Relaxed structures from a DFT study of these cases:
- the reaction Zn(CO)* + CO(g) → Zn(CO)2* at a top Zn atom (originally bonded to 4 F and 1 O) on fluorinated wurtzite ZnO(10-10), with 11.9 F per nm²
- the reaction Zn(CO)2* + 2 F* → Zn vacancy + ZnF2(CO)2(g) at a top Zn atom (originally bonded to 4 F and 1 O) on fluorinated wurtzite ZnO(10-10), with 11.9 F per nm²
- the reaction Zn* + 2 F* → Zn vacancy + ZnF2(g) at a top Zn atom (originally bonded to 4 F and 1 O) on fluorinated wurtzite ZnO(10-10), with 11.9 F per nm²
- the reaction Zn* + 2 F* + 2 CO(g) → Zn vacancy + ZnF2(CO)2(g) at a top Zn atom (originally bonded to 4 F and 1 O) on fluorinated wurtzite ZnO(10-10), with 11.9 F per nm²
- a top Zn atom (originally bonded to 4 F and 1 O) carrying 1 CO on fluorinated wurtzite ZnO(10-10), with 11.9 F per nm²
- a top Zn atom (originally bonded to 4 F and 1 O) carrying 2 CO on fluorinated wurtzite ZnO(10-10), with 11.9 F per nm²

They can include metastable forms and reference structures, such as a clean host or a free molecule. Learned potentials proposed many of the starting structures, and made any amorphous part.

A slab (C2F32O50Zn64), relaxed in r2SCAN+rVV10 with the first 72 atoms held:
148
Lattice="12.232 0 0 -5.4269 10.9622 0 0 0 32.5" pbc="T T F"
F 7.604 2.604 6
F 3.189 5.344 6
F -1.225 8.085 6
F 6.592 10.825 6
F 5.708 0.108 6.566
F 1.293 2.848 6.566
F 9.11 5.589 6.566
F 4.696 8.329 6.566
Zn 0.763 1.065 7.164
Zn 8.58 3.806 7.164
Zn 4.166 6.546 7.164
Zn -0.249 9.287 7.164
Zn 6.806 1.475 7.353
Zn 2.391 4.216 7.353
Zn -2.023 6.957 7.353
Zn 5.794 9.697 7.353
O 2.419 0.333 7.753
O 10.237 3.073 7.753
O 5.822 5.814 7.753
O 1.407 8.554 7.753
F 8.484 0.379 7.923
F 4.069 3.119 7.923
F -0.345 5.86 7.923
F 7.472 8.6 7.923
O 11.643 0.29 8.563
Zn 10.093 1.431 8.645
O 7.228 3.031 8.563
Zn 5.678 4.171 8.645
O 2.813 5.771 8.563
Zn 1.264 6.912 8.645
O -1.601 8.512 8.563
Zn -3.151 9.652 8.645
Zn 3.641 1.34 8.679
Zn -0.774 4.081 8.679
Zn 7.043 6.822 8.679
Zn 2.629 9.562 8.679
F 5.519 0.695 8.988
F 1.105 3.436 8.988
F 8.922 6.176 8.988
F 4.507 8.917 8.988
Zn 12.2 0.006 10.413
Zn 7.785 2.747 10.413
Zn 3.371 5.487 10.413
Zn -1.044 8.228 10.413
O 9.46 1.704 10.505
O 5.045 4.444 10.505
O 0.63 7.185 10.505
O -3.784 9.925 10.505
O 3.331 1.725 10.573
O -1.083 4.466 10.573
O 6.734 7.206 10.573
O 2.319 9.947 10.573
Zn 6.114 0.017 10.766
Zn 1.699 2.757 10.766
Zn -2.716 5.498 10.766
Zn 5.102 8.238 10.766
Zn 9.171 0.023 11.44
Zn 10.832 2.724 11.447
Zn 4.756 2.763 11.44
Zn 0.342 5.504 11.44
Zn 6.417 5.465 11.447
Zn -4.073 8.244 11.44
Zn 2.002 8.205 11.447
Zn -2.412 10.946 11.447
O 0.27 1.677 11.48
O 6.446 1.766 11.519
O 8.087 4.417 11.48
O 2.031 4.507 11.519
O -2.384 7.247 11.519
O 3.673 7.158 11.48
O -0.742 9.898 11.48
O 5.433 9.988 11.519
O 2.485 0.284 13.324
O 8.641 0.366 13.313
Zn 0.79 1.313 13.339
O 10.336 3.02 13.315
O 4.274 3.161 13.311
Zn 8.677 4.063 13.341
O 5.874 5.806 13.32
O 7.643 8.638 13.3
Zn -0.201 9.553 13.342
Zn 6.99 1.436 13.377
Zn 2.576 4.171 13.377
O -0.187 5.827 13.36
Zn 4.186 6.824 13.352
Zn -1.833 6.884 13.371
O 1.447 8.463 13.357
Zn 5.956 9.644 13.378
Zn 3.882 1.412 14.018
Zn 7.302 6.884 14.005
Zn 2.878 9.579 14.021
O 5.537 0.363 14.186
O 1.211 3.016 14.163
Zn -0.456 4.07 14.196
O 8.929 5.85 14.197
O 4.532 8.573 14.24
O 11.665 0.334 14.341
O 7.306 3.093 14.341
O -1.584 8.572 14.321
Zn 9.988 1.382 14.397
Zn 5.629 4.131 14.4
O 2.859 5.834 14.367
Zn -3.268 9.618 14.408
Zn 1.135 6.788 14.499
F -1.681 4.122 15.804
F 6.77 7.564 15.82
F 2.117 10.041 15.834
F 3.367 1.896 15.858
F 0.748 4.855 15.932
Zn 5.729 0.11 16.089
Zn 1.535 2.9 16.128
Zn 9.091 5.456 16.078
Zn 4.918 8.219 16.128
Zn 0.126 0.186 16.183
O 9.364 1.592 16.227
Zn 7.871 2.817 16.224
O 5.156 4.503 16.233
Zn 3.556 5.575 16.191
Zn -1.027 8.418 16.171
O -3.785 9.944 16.274
O 0.618 7.394 16.397
F -2.567 7.223 16.825
F 6.208 1.827 16.893
O 0.23 1.869 16.97
O 3.583 7.28 17.032
F 5.37 9.976 16.956
Zn 2.077 8.436 17.133
O -0.763 9.995 17.14
O 8.065 4.421 17.198
F 2.706 4.058 17.299
Zn 10.806 2.709 17.418
Zn 8.005 8.386 17.443
Zn 4.49 2.967 17.488
Zn 9.237 0.252 17.601
Zn 0.264 5.844 17.562
Zn 6.408 5.191 17.692
Zn -2.448 10.756 17.656
F -0.857 4.446 18.254
F 6.925 7.015 18.254
F 2.691 9.858 18.312
F 3.534 1.496 18.358
F 10.001 1.544 18.794
F -3.327 9.427 18.808
F 5.31 4.105 18.855
C 1.84 5.684 19.024
C -1.118 6.932 19.149
O 2.562 5.549 19.869
O -1.913 7.044 19.93

A slab (C2F32O50Zn64), relaxed in r2SCAN+rVV10 with the first 72 atoms held:
148
Lattice="12.232 0 0 -5.4269 10.9622 0 0 0 32.5" pbc="T T F"
F 7.604 2.604 6
F 3.189 5.344 6
F -1.225 8.085 6
F 6.592 10.825 6
F 5.708 0.108 6.566
F 1.293 2.848 6.566
F 9.11 5.589 6.566
F 4.696 8.329 6.566
Zn 0.763 1.065 7.164
Zn 8.58 3.806 7.164
Zn 4.166 6.546 7.164
Zn -0.249 9.287 7.164
Zn 6.806 1.475 7.353
Zn 2.391 4.216 7.353
Zn -2.023 6.957 7.353
Zn 5.794 9.697 7.353
O 2.419 0.333 7.753
O 10.237 3.073 7.753
O 5.822 5.814 7.753
O 1.407 8.554 7.753
F 8.484 0.379 7.923
F 4.069 3.119 7.923
F -0.345 5.86 7.923
F 7.472 8.6 7.923
O 11.643 0.29 8.563
Zn 10.093 1.431 8.645
O 7.228 3.031 8.563
Zn 5.678 4.171 8.645
O 2.813 5.771 8.563
Zn 1.264 6.912 8.645
O -1.601 8.512 8.563
Zn -3.151 9.652 8.645
Zn 3.641 1.34 8.679
Zn -0.774 4.081 8.679
Zn 7.043 6.822 8.679
Zn 2.629 9.562 8.679
F 5.519 0.695 8.988
F 1.105 3.436 8.988
F 8.922 6.176 8.988
F 4.507 8.917 8.988
Zn 12.2 0.006 10.413
Zn 7.785 2.747 10.413
Zn 3.371 5.487 10.413
Zn -1.044 8.228 10.413
O 9.46 1.704 10.505
O 5.045 4.444 10.505
O 0.63 7.185 10.505
O -3.784 9.925 10.505
O 3.331 1.725 10.573
O -1.083 4.466 10.573
O 6.734 7.206 10.573
O 2.319 9.947 10.573
Zn 6.114 0.017 10.766
Zn 1.699 2.757 10.766
Zn -2.716 5.498 10.766
Zn 5.102 8.238 10.766
Zn 9.171 0.023 11.44
Zn 10.832 2.724 11.447
Zn 4.756 2.763 11.44
Zn 0.342 5.504 11.44
Zn 6.417 5.465 11.447
Zn -4.073 8.244 11.44
Zn 2.002 8.205 11.447
Zn -2.412 10.946 11.447
O 0.27 1.677 11.48
O 6.446 1.766 11.519
O 8.087 4.417 11.48
O 2.031 4.507 11.519
O -2.384 7.247 11.519
O 3.673 7.158 11.48
O -0.742 9.898 11.48
O 5.433 9.988 11.519
O 2.454 0.314 13.319
O 8.653 0.364 13.344
O 4.225 3.18 13.292
Zn 8.621 4.054 13.338
O 5.892 5.754 13.323
O -0.171 5.861 13.333
Zn 4.199 6.771 13.33
O 1.511 8.507 13.319
O 7.681 8.613 13.319
Zn -0.141 9.573 13.344
Zn 0.76 1.332 13.354
Zn 6.993 1.403 13.378
O 10.298 3.011 13.359
Zn 2.535 4.179 13.383
Zn -1.84 6.909 13.37
Zn 5.984 9.625 13.376
Zn 3.861 1.428 13.984
Zn 7.298 6.863 14.036
Zn -0.539 4.121 14.094
Zn 2.997 9.56 14.13
O 5.491 0.404 14.187
O 1.115 3.09 14.214
O 8.958 5.822 14.183
O 4.623 8.462 14.174
O 7.244 3.087 14.329
O 2.811 5.841 14.345
O -1.507 8.57 14.329
O 11.682 0.318 14.368
Zn 5.567 4.123 14.411
Zn 1.141 6.887 14.416
Zn -3.204 9.603 14.396
Zn 9.987 1.331 14.487
F 1.68 9.73 15.672
F 3.371 2.082 15.816
F -1.116 4.82 15.912
F 6.732 7.307 15.871
F 4.124 10.222 15.961
Zn 5.628 0.072 16.086
Zn 1.479 2.701 16.089
Zn 9.179 5.516 16.078
Zn 0.127 0.02 16.204
Zn 7.858 2.917 16.181
Zn 3.512 5.649 16.169
Zn -1.006 8.341 16.209
Zn 4.952 8.325 16.153
O -3.669 9.93 16.238
O 9.461 1.872 16.31
O 5.028 4.465 16.262
O 0.59 7.173 16.357
F 1.892 4.505 16.833
F -2.63 7.292 16.83
F 6.275 1.774 16.871
O 0.281 1.695 17.048
O 3.593 7.325 17.019
O 8.05 4.518 17.128
Zn 2.016 8.358 17.108
O -0.762 9.924 17.194
F 6.102 9.493 17.316
Zn 0.19 5.624 17.448
Zn 9.031 0.321 17.518
Zn 4.61 2.909 17.452
Zn 7.878 8.435 17.511
Zn 10.885 2.493 17.611
Zn 6.378 5.268 17.651
Zn -2.446 10.688 17.679
F 2.398 9.957 18.172
F 3.529 1.531 18.252
F -0.667 4.159 18.366
F 6.959 6.956 18.381
F 5.357 4.064 18.818
F 9.989 1.268 18.858
F -3.373 9.458 18.853
C -1.264 6.693 19.033
C 1.817 5.812 19.186
O 2.611 5.556 19.934
O -2.007 6.848 19.858

A slab (C2F32O50Zn64), relaxed in r2SCAN+rVV10 with the first 72 atoms held:
148
Lattice="12.232 0 0 -5.4269 10.9622 0 0 0 32.5" pbc="T T F"
F 7.604 2.604 6
F 3.189 5.344 6
F -1.225 8.085 6
F 6.592 10.825 6
F 5.708 0.108 6.566
F 1.293 2.848 6.566
F 9.11 5.589 6.566
F 4.696 8.329 6.566
Zn 0.763 1.065 7.164
Zn 8.58 3.806 7.164
Zn 4.166 6.546 7.164
Zn -0.249 9.287 7.164
Zn 6.806 1.475 7.353
Zn 2.391 4.216 7.353
Zn -2.023 6.957 7.353
Zn 5.794 9.697 7.353
O 2.419 0.333 7.753
O 10.237 3.073 7.753
O 5.822 5.814 7.753
O 1.407 8.554 7.753
F 8.484 0.379 7.923
F 4.069 3.119 7.923
F -0.345 5.86 7.923
F 7.472 8.6 7.923
O 11.643 0.29 8.563
Zn 10.093 1.431 8.645
O 7.228 3.031 8.563
Zn 5.678 4.171 8.645
O 2.813 5.771 8.563
Zn 1.264 6.912 8.645
O -1.601 8.512 8.563
Zn -3.151 9.652 8.645
Zn 3.641 1.34 8.679
Zn -0.774 4.081 8.679
Zn 7.043 6.822 8.679
Zn 2.629 9.562 8.679
F 5.519 0.695 8.988
F 1.105 3.436 8.988
F 8.922 6.176 8.988
F 4.507 8.917 8.988
Zn 12.2 0.006 10.413
Zn 7.785 2.747 10.413
Zn 3.371 5.487 10.413
Zn -1.044 8.228 10.413
O 9.46 1.704 10.505
O 5.045 4.444 10.505
O 0.63 7.185 10.505
O -3.784 9.925 10.505
O 3.331 1.725 10.573
O -1.083 4.466 10.573
O 6.734 7.206 10.573
O 2.319 9.947 10.573
Zn 6.114 0.017 10.766
Zn 1.699 2.757 10.766
Zn -2.716 5.498 10.766
Zn 5.102 8.238 10.766
Zn 9.171 0.023 11.44
Zn 10.832 2.724 11.447
Zn 4.756 2.763 11.44
Zn 0.342 5.504 11.44
Zn 6.417 5.465 11.447
Zn -4.073 8.244 11.44
Zn 2.002 8.205 11.447
Zn -2.412 10.946 11.447
O 0.27 1.677 11.48
O 6.446 1.766 11.519
O 8.087 4.417 11.48
O 2.031 4.507 11.519
O -2.384 7.247 11.519
O 3.673 7.158 11.48
O -0.742 9.898 11.48
O 5.433 9.988 11.519
O 2.454 0.314 13.319
O 8.654 0.364 13.345
O 4.226 3.179 13.291
Zn 8.622 4.054 13.339
O 5.891 5.753 13.323
O -0.172 5.861 13.332
Zn 4.199 6.77 13.33
O 1.511 8.509 13.318
O 7.68 8.614 13.318
Zn -0.142 9.572 13.345
Zn 0.76 1.334 13.355
Zn 6.993 1.404 13.379
O 10.298 3.011 13.36
Zn 2.536 4.179 13.382
Zn -1.84 6.909 13.37
Zn 5.983 9.626 13.376
Zn 3.862 1.427 13.984
Zn 7.297 6.864 14.034
Zn -0.539 4.122 14.094
Zn 2.998 9.56 14.13
O 5.491 0.403 14.188
O 1.115 3.091 14.215
O 8.957 5.823 14.184
O 4.624 8.462 14.172
O 7.245 3.087 14.33
O 2.811 5.841 14.344
O -1.509 8.57 14.328
O 11.683 0.319 14.369
Zn 5.567 4.122 14.412
Zn 1.142 6.887 14.414
Zn -3.205 9.604 14.396
Zn 9.987 1.33 14.491
F 1.681 9.73 15.674
F 3.372 2.085 15.815
F -1.117 4.823 15.912
F 6.736 7.308 15.87
F 4.126 10.222 15.957
Zn 5.628 0.07 16.087
Zn 1.48 2.704 16.09
Zn 9.175 5.519 16.079
Zn 0.129 0.019 16.204
Zn 7.858 2.916 16.183
Zn 3.511 5.648 16.169
Zn -1.008 8.343 16.208
Zn 4.955 8.324 16.152
O -3.669 9.926 16.239
O 9.461 1.87 16.316
O 5.026 4.464 16.263
O 0.589 7.176 16.351
F 1.885 4.51 16.831
F -2.624 7.288 16.842
F 6.274 1.773 16.87
O 0.285 1.693 17.047
O 3.595 7.325 17.016
O 8.047 4.518 17.128
Zn 2.016 8.354 17.108
O -0.764 9.924 17.196
F 6.101 9.494 17.316
Zn 0.185 5.625 17.44
Zn 9.038 0.314 17.521
Zn 4.609 2.906 17.453
Zn 7.876 8.434 17.514
Zn 10.89 2.491 17.613
Zn 6.374 5.266 17.652
Zn -2.449 10.687 17.681
F 2.404 9.951 18.175
F 3.522 1.532 18.251
F -0.667 4.162 18.365
F 6.949 6.956 18.38
F 5.358 4.058 18.819
F 10.015 1.247 18.855
F -3.382 9.462 18.855
C -1.21 6.724 19.032
C 1.847 5.817 19.18
O 2.647 5.558 19.922
O -1.921 6.918 19.876

A slab (C2F32O50Zn64), relaxed in r2SCAN+rVV10 with the first 72 atoms held:
148
Lattice="12.232 0 0 -5.4269 10.9622 0 0 0 32.5" pbc="T T F"
F 7.604 2.604 6
F 3.189 5.344 6
F -1.225 8.085 6
F 6.592 10.825 6
F 5.708 0.108 6.566
F 1.293 2.848 6.566
F 9.11 5.589 6.566
F 4.696 8.329 6.566
Zn 0.763 1.065 7.164
Zn 8.58 3.806 7.164
Zn 4.166 6.546 7.164
Zn -0.249 9.287 7.164
Zn 6.806 1.475 7.353
Zn 2.391 4.216 7.353
Zn -2.023 6.957 7.353
Zn 5.794 9.697 7.353
O 2.419 0.333 7.753
O 10.237 3.073 7.753
O 5.822 5.814 7.753
O 1.407 8.554 7.753
F 8.484 0.379 7.923
F 4.069 3.119 7.923
F -0.345 5.86 7.923
F 7.472 8.6 7.923
O 11.643 0.29 8.563
Zn 10.093 1.431 8.645
O 7.228 3.031 8.563
Zn 5.678 4.171 8.645
O 2.813 5.771 8.563
Zn 1.264 6.912 8.645
O -1.601 8.512 8.563
Zn -3.151 9.652 8.645
Zn 3.641 1.34 8.679
Zn -0.774 4.081 8.679
Zn 7.043 6.822 8.679
Zn 2.629 9.562 8.679
F 5.519 0.695 8.988
F 1.105 3.436 8.988
F 8.922 6.176 8.988
F 4.507 8.917 8.988
Zn 12.2 0.006 10.413
Zn 7.785 2.747 10.413
Zn 3.371 5.487 10.413
Zn -1.044 8.228 10.413
O 9.46 1.704 10.505
O 5.045 4.444 10.505
O 0.63 7.185 10.505
O -3.784 9.925 10.505
O 3.331 1.725 10.573
O -1.083 4.466 10.573
O 6.734 7.206 10.573
O 2.319 9.947 10.573
Zn 6.114 0.017 10.766
Zn 1.699 2.757 10.766
Zn -2.716 5.498 10.766
Zn 5.102 8.238 10.766
Zn 9.171 0.023 11.44
Zn 10.832 2.724 11.447
Zn 4.756 2.763 11.44
Zn 0.342 5.504 11.44
Zn 6.417 5.465 11.447
Zn -4.073 8.244 11.44
Zn 2.002 8.205 11.447
Zn -2.412 10.946 11.447
O 0.27 1.677 11.48
O 6.446 1.766 11.519
O 8.087 4.417 11.48
O 2.031 4.507 11.519
O -2.384 7.247 11.519
O 3.673 7.158 11.48
O -0.742 9.898 11.48
O 5.433 9.988 11.519
O 2.456 0.296 13.321
O 8.635 0.34 13.316
O 10.296 3.038 13.323
O 4.229 3.11 13.331
O -0.195 5.884 13.275
Zn 4.249 6.816 13.342
O 7.638 8.537 13.328
O 1.481 8.592 13.302
Zn -0.225 9.563 13.344
Zn 0.781 1.349 13.356
Zn 6.986 1.395 13.354
Zn 2.57 4.14 13.379
Zn 8.624 4.118 13.382
O 5.931 5.805 13.35
Zn -1.876 6.913 13.403
Zn 5.97 9.595 13.372
Zn 3.878 1.374 14.084
Zn -0.539 4.141 14.053
Zn 1.225 6.855 14.133
O 5.527 0.347 14.216
O 1.127 3.1 14.238
Zn 7.427 6.757 14.181
O 4.526 8.557 14.215
O 11.651 0.332 14.316
O 7.232 3.071 14.252
O 2.846 5.828 14.329
O 9.083 5.781 14.324
Zn 2.868 9.624 14.252
Zn 9.96 1.375 14.364
Zn 5.598 4.134 14.398
O -1.572 8.597 14.387
Zn -3.294 9.593 14.357
F 3.098 1.639 15.91
F -0.835 4.736 15.87
F 0.679 7.43 15.948
F 6.744 7.596 15.867
Zn 0.631 10.96 16.038
Zn 7.814 2.914 16.143
Zn 4.86 8.192 16.091
O 2.302 9.957 16.101
Zn 0.005 0.096 16.172
O 9.305 1.7 16.167
Zn 1.268 2.842 16.153
O 4.969 4.481 16.194
Zn 3.393 5.607 16.212
Zn -1.027 8.38 16.247
O -3.825 9.931 16.229
Zn 9.585 5.254 16.442
O 7.808 4.709 16.64
F 6.19 1.816 16.878
F 5.253 9.966 16.887
F -2.468 7.244 16.958
O 0.141 1.727 17.108
F 2.421 4.079 17.083
O 3.598 7.261 17.099
O -0.735 10.084 17.118
Zn 8.859 0.087 17.287
Zn 2.089 8.355 17.327
Zn 4.429 3.039 17.416
Zn 8.084 8.369 17.443
Zn -2.525 10.95 17.351
Zn 10.648 2.354 17.596
Zn 6.319 5.328 17.572
F 10.16 4.111 18.043
F 6.974 7.068 18.309
F 3.666 1.519 18.362
F 0.553 8.017 18.467
F 9.722 1.018 18.717
F -3.12 9.54 18.699
F 2.066 10.111 18.659
F 5.352 4.138 18.772
Zn 0.05 9.894 18.883
C 5.77 0.797 19.851
O 6.111 1.759 20.307
C -1.239 8.915 20.281
O -1.796 8.21 20.949

A slab (C2F32O50Zn64), relaxed in r2SCAN+rVV10 with the first 72 atoms held:
148
Lattice="12.232 0 0 -5.4269 10.9622 0 0 0 32.5" pbc="T T F"
F 7.604 2.604 6
F 3.189 5.344 6
F -1.225 8.085 6
F 6.592 10.825 6
F 5.708 0.108 6.566
F 1.293 2.848 6.566
F 9.11 5.589 6.566
F 4.696 8.329 6.566
Zn 0.763 1.065 7.164
Zn 8.58 3.806 7.164
Zn 4.166 6.546 7.164
Zn -0.249 9.287 7.164
Zn 6.806 1.475 7.353
Zn 2.391 4.216 7.353
Zn -2.023 6.957 7.353
Zn 5.794 9.697 7.353
O 2.419 0.333 7.753
O 10.237 3.073 7.753
O 5.822 5.814 7.753
O 1.407 8.554 7.753
F 8.484 0.379 7.923
F 4.069 3.119 7.923
F -0.345 5.86 7.923
F 7.472 8.6 7.923
O 11.643 0.29 8.563
Zn 10.093 1.431 8.645
O 7.228 3.031 8.563
Zn 5.678 4.171 8.645
O 2.813 5.771 8.563
Zn 1.264 6.912 8.645
O -1.601 8.512 8.563
Zn -3.151 9.652 8.645
Zn 3.641 1.34 8.679
Zn -0.774 4.081 8.679
Zn 7.043 6.822 8.679
Zn 2.629 9.562 8.679
F 5.519 0.695 8.988
F 1.105 3.436 8.988
F 8.922 6.176 8.988
F 4.507 8.917 8.988
Zn 12.2 0.006 10.413
Zn 7.785 2.747 10.413
Zn 3.371 5.487 10.413
Zn -1.044 8.228 10.413
O 9.46 1.704 10.505
O 5.045 4.444 10.505
O 0.63 7.185 10.505
O -3.784 9.925 10.505
O 3.331 1.725 10.573
O -1.083 4.466 10.573
O 6.734 7.206 10.573
O 2.319 9.947 10.573
Zn 6.114 0.017 10.766
Zn 1.699 2.757 10.766
Zn -2.716 5.498 10.766
Zn 5.102 8.238 10.766
Zn 9.171 0.023 11.44
Zn 10.832 2.724 11.447
Zn 4.756 2.763 11.44
Zn 0.342 5.504 11.44
Zn 6.417 5.465 11.447
Zn -4.073 8.244 11.44
Zn 2.002 8.205 11.447
Zn -2.412 10.946 11.447
O 0.27 1.677 11.48
O 6.446 1.766 11.519
O 8.087 4.417 11.48
O 2.031 4.507 11.519
O -2.384 7.247 11.519
O 3.673 7.158 11.48
O -0.742 9.898 11.48
O 5.433 9.988 11.519
O 2.508 0.301 13.311
O 8.63 0.327 13.304
O 4.228 3.109 13.335
O 10.277 3.054 13.307
O -0.245 5.837 13.316
O 5.906 5.784 13.332
Zn 4.245 6.838 13.343
O 1.495 8.548 13.301
O 7.648 8.585 13.324
Zn -0.216 9.523 13.335
Zn 0.85 1.358 13.353
Zn 6.991 1.416 13.366
Zn 2.574 4.129 13.378
Zn 8.595 4.086 13.356
Zn -1.881 6.945 13.398
Zn 5.964 9.631 13.377
O 5.578 0.283 14.127
Zn -0.579 4.118 14.138
Zn 1.229 6.816 14.107
Zn 7.314 6.844 14.118
Zn 3.938 1.373 14.186
O 1.099 3.136 14.245
O 4.539 8.574 14.234
O 11.711 0.354 14.323
Zn 9.996 1.344 14.279
O 7.254 3.087 14.339
O 2.864 5.819 14.322
O 8.984 5.82 14.277
Zn 2.839 9.627 14.283
Zn 5.565 4.107 14.443
O -1.559 8.582 14.419
Zn -3.259 9.625 14.377
F 2.658 1.333 15.791
F 5.065 2.094 15.887
F 0.642 7.279 15.924
F 6.715 7.481 15.916
Zn 6.022 0.173 16.023
O 9.35 1.636 16.063
Zn 1.306 2.802 16.144
F -1.188 4.298 16.055
Zn 9.366 5.41 16.146
Zn 4.868 8.258 16.131
O 2.222 9.949 16.099
Zn 0.054 0.073 16.181
Zn 7.823 2.842 16.21
O 5.17 4.753 16.237
Zn 3.498 5.711 16.178
O -3.849 9.84 16.249
Zn -0.941 8.417 16.29
F 2.572 4.05 16.939
F -2.423 7.22 16.908
F 5.256 10.024 16.912
O 8.15 4.443 17.147
O 3.583 7.326 17.123
O -0.735 10.164 17.087
O 0.209 1.714 17.174
Zn 8.685 0.143 17.334
Zn 10.661 2.171 17.346
Zn 2.035 8.358 17.297
Zn 2.894 0.005 17.351
F 6.95 1.41 17.383
Zn 4.461 3.184 17.417
Zn -4.082 8.365 17.487
Zn 6.509 5.309 17.602
F 3.624 1.613 18.274
F 0.375 8.046 18.302
F 7.159 7.018 18.374
F 9.634 1.207 18.674
F -3.054 9.56 18.723
F 2.108 9.942 18.739
F 5.463 4.105 18.785
Zn 0.092 9.997 18.829
C 5.831 0.892 19.804
C -1.118 9.039 20.303
O 6.125 1.818 20.359
O -1.652 8.349 21.005

A slab (C2F32O50Zn64), relaxed in r2SCAN+rVV10 with the first 72 atoms held:
148
Lattice="12.232 0 0 -5.4269 10.9622 0 0 0 32.5" pbc="T T F"
F 7.604 2.604 6
F 3.189 5.344 6
F -1.225 8.085 6
F 6.592 10.825 6
F 5.708 0.108 6.566
F 1.293 2.848 6.566
F 9.11 5.589 6.566
F 4.696 8.329 6.566
Zn 0.763 1.065 7.164
Zn 8.58 3.806 7.164
Zn 4.166 6.546 7.164
Zn -0.249 9.287 7.164
Zn 6.806 1.475 7.353
Zn 2.391 4.216 7.353
Zn -2.023 6.957 7.353
Zn 5.794 9.697 7.353
O 2.419 0.333 7.753
O 10.237 3.073 7.753
O 5.822 5.814 7.753
O 1.407 8.554 7.753
F 8.484 0.379 7.923
F 4.069 3.119 7.923
F -0.345 5.86 7.923
F 7.472 8.6 7.923
O 11.643 0.29 8.563
Zn 10.093 1.431 8.645
O 7.228 3.031 8.563
Zn 5.678 4.171 8.645
O 2.813 5.771 8.563
Zn 1.264 6.912 8.645
O -1.601 8.512 8.563
Zn -3.151 9.652 8.645
Zn 3.641 1.34 8.679
Zn -0.774 4.081 8.679
Zn 7.043 6.822 8.679
Zn 2.629 9.562 8.679
F 5.519 0.695 8.988
F 1.105 3.436 8.988
F 8.922 6.176 8.988
F 4.507 8.917 8.988
Zn 12.2 0.006 10.413
Zn 7.785 2.747 10.413
Zn 3.371 5.487 10.413
Zn -1.044 8.228 10.413
O 9.46 1.704 10.505
O 5.045 4.444 10.505
O 0.63 7.185 10.505
O -3.784 9.925 10.505
O 3.331 1.725 10.573
O -1.083 4.466 10.573
O 6.734 7.206 10.573
O 2.319 9.947 10.573
Zn 6.114 0.017 10.766
Zn 1.699 2.757 10.766
Zn -2.716 5.498 10.766
Zn 5.102 8.238 10.766
Zn 9.171 0.023 11.44
Zn 10.832 2.724 11.447
Zn 4.756 2.763 11.44
Zn 0.342 5.504 11.44
Zn 6.417 5.465 11.447
Zn -4.073 8.244 11.44
Zn 2.002 8.205 11.447
Zn -2.412 10.946 11.447
O 0.27 1.677 11.48
O 6.446 1.766 11.519
O 8.087 4.417 11.48
O 2.031 4.507 11.519
O -2.384 7.247 11.519
O 3.673 7.158 11.48
O -0.742 9.898 11.48
O 5.433 9.988 11.519
O 2.48 0.309 13.316
O 8.588 0.314 13.295
Zn 0.809 1.361 13.349
O 4.248 3.105 13.339
O 10.322 3.08 13.327
Zn 8.622 4.077 13.349
O 5.922 5.795 13.328
Zn 4.249 6.849 13.335
O 1.486 8.483 13.337
O 7.627 8.604 13.296
Zn -0.171 9.523 13.33
Zn 6.969 1.426 13.373
Zn 2.571 4.147 13.385
O -0.192 5.821 13.357
Zn -1.824 6.898 13.369
Zn 5.94 9.629 13.376
Zn 3.896 1.375 14.102
Zn 7.341 6.856 14.059
O 5.537 0.324 14.202
Zn 9.954 1.359 14.245
O 1.17 3.054 14.233
Zn -0.48 4.103 14.225
O 8.991 5.831 14.248
O 4.542 8.574 14.237
O 11.655 0.357 14.287
O 7.225 3.113 14.307
O 2.97 5.808 14.311
Zn 1.262 6.733 14.33
O -1.591 8.588 14.329
Zn -3.28 9.617 14.322
Zn 2.836 9.589 14.274
Zn 5.543 4.169 14.434
F 6.757 7.547 15.846
F 3.196 1.648 15.957
O 9.302 1.628 16.046
F 1.149 5.073 16.001
F 0.686 7.644 16.018
Zn 0.665 10.905 16.013
Zn 0.062 0.172 16.118
F -1.418 4.179 16.074
Zn 9.231 5.442 16.126
Zn 4.841 8.151 16.11
O 2.342 9.985 16.124
Zn 7.807 2.85 16.17
Zn 1.404 3.09 16.227
Zn -1.076 8.425 16.185
O -3.823 9.944 16.191
O 5.042 4.519 16.269
Zn 3.273 5.496 16.302
F 6.216 1.762 16.886
F -2.516 7.25 16.87
F 5.355 9.961 16.879
O 0.259 1.823 17.018
O 8.05 4.45 17.127
O 3.573 7.214 17.086
O -0.771 10.095 17.06
Zn 10.709 2.393 17.196
Zn 2.882 0.04 17.289
Zn 9.01 0.108 17.301
Zn 8.034 8.409 17.407
Zn 4.552 2.959 17.536
F 2.753 3.82 17.492
Zn 2.183 8.435 17.455
Zn 6.382 5.244 17.612
F 7.025 7.026 18.269
F 3.854 1.306 18.468
F 9.779 1.442 18.592
F 0.647 8.309 18.677
F -3.162 9.558 18.661
F 2.712 10.012 18.698
F 5.549 3.983 18.861
Zn -0.174 10.029 18.875
C 6.437 0.567 19.602
O 7.017 1.434 20.005
C -1.526 9.626 20.401
O -2.145 9.387 21.303
